Relaxed structures: amorphous Fe53Ni24B18Al5

A learned potential made each cell by melting and quenching, and DFT then relaxed it at 0 K.

A cell of the glass, with its volume free (Al5B17Fe51Ni23), relaxed in r2SCAN:
96
Lattice="10.0508 0 0 0 10.0508 0 0 0 10.0508" pbc="T T T"
Fe 6.019 5.727 0.1
Fe 1.539 7.451 0.089
Ni 7.237 7.704 0.069
Ni 8.91 3.375 0.226
Fe 4.022 3.585 0.216
Fe 9.331 6.029 0.326
Al 3.593 6.059 0.292
B 5.195 7.745 0.418
Fe 9.607 8.722 0.553
Fe 1.928 2.407 0.697
Al 5.328 1.5 1.179
Fe 9.858 1.155 1.342
Fe 7.656 9.842 1.581
Fe 2.902 0.236 1.726
Fe 7.587 4.836 1.719
Al 0.355 4.16 1.808
B 1.215 9.025 1.786
Ni 5.271 9.259 1.835
Ni 7.475 2.346 1.959
Fe 3.222 7.767 2.042
Ni 2.638 4.723 2.141
Fe 5.852 6.893 2.188
Fe 8.334 7.309 2.163
Fe 5.3 4.258 2.257
Fe 0.827 6.833 2.257
Ni 3.547 2.511 2.477
B 4.125 5.967 2.7
B 9.249 5.597 2.925
B 1.103 0.407 2.977
Ni 9.56 9.141 3.136
B 4.532 0.766 3.167
Ni 0.99 2.379 3.187
Ni 6.5 0.721 3.453
Fe 8.712 3.66 3.516
B 6.713 3.624 3.578
Ni 8.905 1.296 3.696
B 3.93 4.594 3.826
Fe 6.934 8.4 3.811
Fe 7.426 5.798 3.913
Fe 1.769 8.671 3.909
Fe 4.269 8.746 3.99
Ni 2.852 0.879 4.15
Fe 2.628 6.416 4.084
Ni 0.671 4.837 4.282
Fe 9.785 7.058 4.343
Fe 4.963 2.763 4.44
Ni 5.129 6.259 4.459
Ni 2.541 3.353 4.562
B 9.938 2.933 4.903
Fe 0.669 0.909 5.228
Fe 7.32 2.35 5.241
Fe 5.276 0.456 5.416
Fe 8.064 9.845 5.448
B 1.559 7.471 5.651
B 2.008 5.62 5.841
Fe 6.333 4.49 5.851
Ni 8.765 4.512 5.868
Ni 5.797 8.138 5.892
Fe 3.832 4.663 6.013
Al 8.021 7.115 5.965
Ni 0.059 8.79 6.003
Ni 2.63 9.418 6.059
Fe 3.593 7.228 6.23
Fe 3.208 1.836 6.286
B 5.437 6.219 6.523
Fe 1.158 3.662 6.56
Fe 0.304 6.239 6.676
Fe 9.237 2.097 6.78
Fe 5.242 2.522 7.107
Fe 7.037 0.898 7.323
Ni 1.45 1.016 7.489
Ni 4.708 9.706 7.51
Fe 7.077 8.654 7.706
Fe 7.422 3.353 7.872
Fe 2.527 5.866 7.939
Fe 7.175 5.989 7.939
Fe 1.443 8.287 7.904
B 2.866 9.866 8.108
Ni 9.369 10.032 8.066
Ni 2.804 3.271 8.233
Al 4.945 4.718 8.194
Fe 9.478 4.672 8.233
Fe 4.997 7.297 8.372
Fe 9.132 7.56 8.355
B 0.636 6.323 8.712
B 5.879 1.651 8.889
Fe 0.378 2.394 8.904
Ni 3.851 1.258 9.17
B 8.065 9.319 9.382
Fe 7.904 1.328 9.638
B 7.806 4.827 9.564
Fe 5.949 9.689 9.556
Fe 1.433 0.073 9.786
Fe 1.438 4.687 9.752
Fe 3.581 8.804 9.793
Fe 6.363 3.369 10.013

A cell of the glass, with its volume free (Al5B19Fe55Ni25), relaxed in r2SCAN:
104
Lattice="10.3166 0 0 0 10.3166 0 0 0 10.3166" pbc="T T T"
Fe 1.156 3.791 0.03
B 3.974 0.767 0.215
B 4.868 4.27 0.184
Fe 0.931 8.876 0.23
Ni 1.121 6.208 0.337
Fe 1.701 1.255 0.381
Ni 8.912 3.759 0.407
B 6.246 8.116 0.427
Fe 7.151 10.166 0.387
Ni 3.179 7.758 0.529
Fe 9.642 0.274 0.638
Fe 8.472 8.25 0.686
B 2.804 9.774 0.955
B 5.521 1.022 1.247
B 7.027 6.716 1.244
Fe 6.667 4.579 1.271
Ni 4.958 9.412 1.304
Fe 9.18 6.052 1.387
Ni 3.382 5.107 1.493
Fe 7.48 2.057 1.555
Fe 5.004 2.977 1.987
Fe 4.994 7.019 2.107
Fe 10.195 2.183 2.151
Al 2.411 2.972 2.167
Ni 3.586 0.919 2.268
Ni 0.818 4.683 2.335
Ni 1.203 10.267 2.327
Ni 10.061 8.228 2.43
Al 1.899 6.949 2.451
Fe 7.017 8.434 2.622
Fe 8.758 10.257 2.723
Ni 3.182 8.849 2.759
Fe 8.792 3.999 2.891
Fe 6.114 0.636 3.131
Fe 7.373 5.993 3.209
Ni 4.969 4.975 3.341
B 5.096 8.836 3.396
B 8.034 1.821 3.467
B 2.162 1.142 3.712
Fe 10.093 6.195 3.769
Ni 6.599 3.262 3.891
Al 2.576 4.983 4.084
Ni 0.194 0.821 4.334
Fe 3.839 2.563 4.256
Fe 1.134 2.961 4.313
Al 1.351 9.003 4.407
Fe 5.574 7.016 4.609
Fe 3.347 7.458 4.715
Fe 9.089 8.417 4.685
Fe 3.997 10.123 4.707
Ni 8.255 0.402 4.934
Ni 6.437 9.222 4.927
Ni 8.939 2.682 4.956
B 6.372 5.167 4.995
Fe 8.31 4.932 5.212
Fe 6.134 1.279 5.48
Fe 4.566 4.604 5.638
B 9.526 6.496 5.744
Fe 1.352 6.599 5.718
Fe 2.232 1.042 5.834
Fe 0.158 4.529 5.879
Fe 7.517 7.108 6.004
Fe 6.68 3.549 6.401
Fe 2.344 3.842 6.442
Ni 0.317 2.175 6.526
Ni 4.28 2.37 6.512
Fe 0.024 10.075 6.485
Ni 5.104 8.238 6.619
Fe 2.48 8.816 6.716
B 8.741 3.542 6.813
Ni 7.99 9.265 6.792
Ni 10.129 7.829 7.042
Fe 8.37 1.442 7.113
Al 3.456 6.237 7.091
B 6.13 9.911 7.107
Ni 4.163 0.149 7.171
Fe 6.063 5.866 7.442
Fe 8.804 5.57 7.586
Fe 6.111 1.62 7.891
Fe 2.406 2.018 8.072
Fe 0.982 5.429 8.134
Fe 4.622 3.893 8.246
Fe 9.961 3.393 8.448
B 0.787 9.117 8.37
B 7.244 0.008 8.486
B 2.383 3.979 8.576
Fe 0.405 0.874 8.67
Fe 1.979 7.492 8.691
Ni 4.341 7.73 8.744
Fe 6.948 8.099 8.682
B 4.225 1.433 8.841
Fe 7.213 3.84 8.754
Fe 9.083 9.54 8.85
Fe 2.7 9.901 9.041
Fe 5.277 9.901 9.241
Fe 9.811 7.292 9.256
Ni 8.263 1.682 9.459
Ni 3.186 5.503 9.492
B 9.811 5.237 9.657
Fe 7.778 6.011 9.715
Fe 5.788 2.334 10.077
Fe 5.44 6.179 10.071
Fe 3.392 2.914 10.192
B 10.092 2.183 10.296

A cell of the glass, with its volume free (Al5B17Fe51Ni23), relaxed in r2SCAN:
96
Lattice="10.0554 0 0 0 10.0554 0 0 0 10.0554" pbc="T T T"
Fe 6.518 0.314 0.041
Fe 4.646 2.516 0.216
Al 7.273 6.407 0.244
Fe 4.484 8.737 0.178
Ni 8.222 4.099 0.345
Fe 0.014 0.07 0.51
Fe 1.609 1.867 0.512
Fe 2.912 4.338 0.698
Ni 3.007 7.03 1.043
B 6.688 8.405 1.013
Fe 5.577 4.726 1.186
Ni 3.814 0.619 1.45
Al 6.784 2.388 1.426
Fe 0.295 3.866 1.603
B 9.054 5.65 1.676
B 3.007 2.416 1.834
Fe 1.814 9.064 1.786
Fe 5.176 7.105 1.947
B 5.58 9.364 1.93
Fe 9.125 1.849 2.037
Fe 1.203 6.05 2.011
Fe 9.488 7.799 1.965
Ni 7.741 9.771 2.227
B 9.778 9.871 2.525
Fe 8.058 4.138 2.64
Fe 4.636 3.112 2.748
Fe 1.243 1.387 2.836
Ni 3.75 5.39 2.797
Fe 7.337 6.626 2.788
Ni 2.149 3.711 3.076
Ni 5.722 0.904 3.161
Fe 3.917 9.102 3.289
B 0.647 7.319 3.635
Fe 9.382 5.793 3.723
Fe 6.115 4.605 3.829
Fe 2.682 7.231 3.921
Fe 6.182 8.498 3.896
Fe 3.346 1.489 3.995
Ni 0.973 9.237 4.026
Fe 7.487 2.378 4.071
Fe 9.139 0.766 4.212
Ni 10.008 3.275 4.175
Fe 8.641 8.347 4.311
B 7.238 0.106 4.375
Fe 5.008 6.539 4.553
B 8.208 4.25 4.693
Fe 1.427 5.292 4.78
B 1.948 3.045 4.92
Ni 5.337 2.646 5.135
Fe 3.594 4.463 5.267
Fe 7.32 6.253 5.31
B 4.381 8.237 5.35
Ni 1.126 1.318 5.383
Fe 5.073 0.204 5.452
Ni 0.477 7.383 5.639
Fe 2.671 9.49 5.586
B 5.552 4.835 5.843
Ni 7.236 1.094 6.125
Ni 9.324 5.192 6.066
Fe 2.842 6.893 6.294
Fe 6.751 8.529 6.267
Fe 9.602 9.683 6.299
Fe 3.269 1.987 6.381
Al 9.206 2.322 6.381
Fe 7.136 3.754 6.416
Ni 1.231 3.565 6.732
B 5.513 1.756 6.959
Fe 5.072 6.481 6.991
Ni 4.83 3.597 7.409
Fe 1.524 8.665 7.491
Fe 4.298 8.832 7.454
B 6.233 0.182 7.638
B 2.746 0.387 7.565
Fe 0.829 6.087 7.717
Ni 7.348 6.208 7.704
Ni 9.061 7.784 7.658
Fe 0.83 1.089 7.968
Fe 2.902 5.02 8.021
Al 8.888 4.341 8.145
Fe 8.275 0.193 8.234
Fe 6.945 2.223 8.497
Fe 4.579 0.836 8.602
Fe 2.77 2.505 8.61
B 10.003 9.265 8.641
Fe 6.421 8.351 8.689
Ni 2.93 7.325 8.754
Fe 6.395 4.46 8.924
Ni 0.919 3.97 9.235
B 4.37 4.285 9.304
Fe 4.931 6.324 9.409
Ni 2.458 9.879 9.488
Al 9.248 2.14 9.6
B 1.716 5.893 9.789
Ni 0.914 7.932 9.815
Fe 9.676 6.074 9.87
Ni 8.443 8.473 9.97

A cell of the glass, with its volume free (Al5B19Fe55Ni25), relaxed in r2SCAN:
104
Lattice="10.3001 0 0 0 10.3001 0 0 0 10.3001" pbc="T T T"
Al 3.166 6.841 0.038
Ni 2.264 0.273 0.218
Fe 5.597 6.152 0.233
Fe 8.758 8.631 0.216
Fe 4.956 0.975 0.507
Fe 8.238 2.372 0.632
Fe 0.893 8.271 0.822
Fe 10.079 0.524 0.88
Ni 3.673 4.762 0.998
B 1.998 3.738 1.315
Fe 9.726 6.388 1.36
Fe 7.824 4.777 1.501
Ni 3.161 8.549 1.512
Fe 7.36 0.175 1.608
B 5.524 4.624 1.692
Fe 10.253 3.739 1.82
Fe 7.252 7.472 1.816
Fe 5.428 9.069 1.863
Fe 3.924 2.581 1.991
B 1.451 9.949 1.963
Fe 1.535 1.839 2.08
Fe 1.788 6.007 2.061
Fe 6.412 2.807 2.331
Fe 9.664 8.999 2.495
Fe 3.434 0.308 2.618
B 5.477 0.98 2.569
Fe 4.296 6.524 2.658
Ni 9.171 1.447 2.866
B 4.817 4.079 3.246
B 0.338 7.111 3.208
Fe 6.444 5.397 3.323
Fe 2.573 4.031 3.421
Ni 1.917 8.444 3.385
B 4.014 8.529 3.471
Ni 8.335 3.699 3.636
Fe 8.587 6.787 3.592
Ni 7.663 9.188 3.662
Fe 0.053 5.058 3.785
B 2.515 1.865 3.906
Fe 1.021 0.3 3.978
Fe 7.059 1.356 4.143
Ni 5.406 9.963 4.106
Fe 4.549 2.108 4.216
Fe 0.442 2.655 4.207
Fe 5.979 7.629 4.444
Fe 1.938 6.406 4.622
Fe 4.274 5.327 4.816
Ni 10.243 8.389 4.79
B 8.803 2.267 4.943
Fe 3.251 10.18 4.943
Ni 9.199 0.342 5.097
Fe 6.219 3.57 5.167
B 8.087 7.894 5.283
Fe 7.379 5.774 5.421
B 1.897 8.708 5.405
Ni 3.76 7.743 5.538
Fe 9.826 6.277 5.748
Al 1.397 4.218 5.795
Fe 7.098 9.85 5.905
Ni 2.361 1.807 5.955
B 5.045 9.243 6.045
Fe 9.051 4.008 6.062
Fe 5.219 1.201 6.29
Fe 3.905 3.495 6.384
Ni 0.838 10 6.528
Fe 0.023 2.062 6.578
Ni 7.731 1.865 6.673
Fe 5.478 5.599 6.943
Ni 2.934 5.7 6.87
Ni 1.313 7.548 6.874
Fe 6.568 7.826 6.899
B 7.178 4.256 6.961
Fe 9.2 8.381 6.974
B 9.198 0.252 7.083
Fe 3.184 9.621 7.219
Ni 0.469 5.262 7.736
Fe 8.227 5.928 7.666
Ni 5.701 3.188 7.772
Ni 5.479 9.791 7.947
Ni 2.004 3.415 7.98
Fe 4.338 7.434 8.139
Al 1.694 1.095 8.338
Ni 7.824 9.813 8.318
Ni 4.083 1.421 8.445
B 2.043 6.475 8.456
Ni 7.889 3.488 8.642
B 6.385 6.737 8.62
B 7.936 7.809 8.582
Fe 9.3 1.637 8.724
B 6.503 4.968 8.764
Al 3.947 4.65 8.855
Ni 1.996 8.469 8.98
Fe 10.225 9.692 8.955
Al 10.169 7.063 9.083
Fe 6.608 1.369 9.167
Fe 9.507 4.513 9.803
Fe 4.112 9.237 9.775
Fe 6.376 8.585 9.934
Fe 1.516 4.979 9.982
Fe 7.898 6.308 10.013
B 8.335 0.364 10.052
Fe 0.701 2.57 10.132
Ni 3.069 2.677 10.126
Fe 5.799 3.465 10.252
